Relaxed crystal structures

Sr4PdCu3 (Pmm2), relaxed in r2SCAN:
{"group": "Pmm2", "cell": {"a": 4.394, "b": 4.408, "c": 11.591}, "sites": [["Sr", "1a", 0, 0, 0], ["Sr", "1b", 0, 0.5, 0.2832], ["Sr", "1c", 0.5, 0, 0.5104], ["Sr", "1d", 0.5, 0.5, 0.7827], ["Pd", "1a", 0, 0, 0.7051], ["Cu", "1b", 0, 0.5, 0.5864], ["Cu", "1c", 0.5, 0, 0.1917], ["Cu", "1d", 0.5, 0.5, 0.0927]]}

Sr2Pd3Sb3 (Immm), relaxed in r2SCAN:
{"group": "Immm", "cell": {"a": 4.527, "b": 4.638, "c": 38.129}, "sites": [["Sr", "4i", 0, 0, 0.1764], ["Sr", "4j", 0.5, 0, 0.4307], ["Pd", "2a", 0, 0, 0], ["Pd", "2c", 0.5, 0.5, 0], ["Pd", "4j", 0.5, 0, 0.1088], ["Pd", "4j", 0.5, 0, 0.2485], ["Sb", "4i", 0, 0, 0.2856], ["Sb", "4i", 0, 0, 0.3616], ["Sb", "4j", 0.5, 0, 0.04]]}

Li4SrCu2 (Cmmm), relaxed in r2SCAN:
{"group": "Cmmm", "cell": {"a": 4.23, "b": 16.138, "c": 4.222}, "sites": [["Li", "4i", 0, 0.3218, 0], ["Li", "4j", 0, 0.1825, 0.5], ["Sr", "2a", 0, 0, 0], ["Cu", "4j", 0, 0.4253, 0.5]]}

La2PdCu3 (Pmma), relaxed in r2SCAN:
{"group": "Pmma", "cell": {"a": 7.757, "b": 4.314, "c": 7.567}, "sites": [["La", "2a", 0, 0, 0], ["La", "2d", 0, 0.5, 0.5], ["Pd", "2e", 0.25, 0, 0.3379], ["Cu", "2e", 0.25, 0, 0.6774], ["Cu", "2f", 0.25, 0.5, 0.155], ["Cu", "2f", 0.25, 0.5, 0.8316]]}

Y2PdCu3 (Pmc21), no spin, relaxed in r2SCAN:
{"group": "Pmc2_1", "cell": {"a": 4.249, "b": 7.477, "c": 6.868}, "sites": [["Y", "2a", 0, 0.5492, 0.2578], ["Y", "2b", 0.5, 0.0402, 0.75], ["Pd", "2a", 0, 0.157, 0.0416], ["Cu", "2a", 0, 0.1779, 0.4436], ["Cu", "2b", 0.5, 0.6535, 0.5619], ["Cu", "2b", 0.5, 0.6623, 0.9525]]}
